Relaxed crystal structures

CaAl2Ge2O8 (P-3), relaxed in r2SCAN:
{"group": "P-3", "cell": {"a": 5.232, "c": 7.496}, "sites": [["Ca", "1a", 0, 0, 0], ["Al", "2d", "1/3", "2/3", 0.2737], ["Ge", "2d", "1/3", "2/3", 0.727], ["O", "2d", "1/3", "2/3", 0.5005], ["O", "6g", 0.0009, 0.3747, 0.8121]]}

CaAl2Se2S2 (Ama2), relaxed in r2SCAN:
{"group": "Ama2", "cell": {"a": 10.428, "b": 10.231, "c": 6.208}, "sites": [["Ca", "4a", 0, 0, 0], ["Al", "4b", 0.25, 0.2767, 0.0133], ["Al", "4b", 0.25, 0.1397, 0.5742], ["S", "4b", 0.25, 0.0938, 0.2219], ["S", "4b", 0.25, 0.9427, 0.7438], ["Se", "8c", 0.0781, 0.2504, 0.7562]]}

CaAl2As2O7 (R32), relaxed in r2SCAN:
{"group": "R32", "cell": {"a": 5.112, "c": 22.973}, "sites": [["Ca", "3a", 0, 0, 0], ["Al", "6c", 0, 0, 0.4262], ["As", "6c", 0, 0, 0.2293], ["O", "3b", 0, 0, 0.5], ["O", "18f", 0.0134, 0.3859, 0.9352]]}
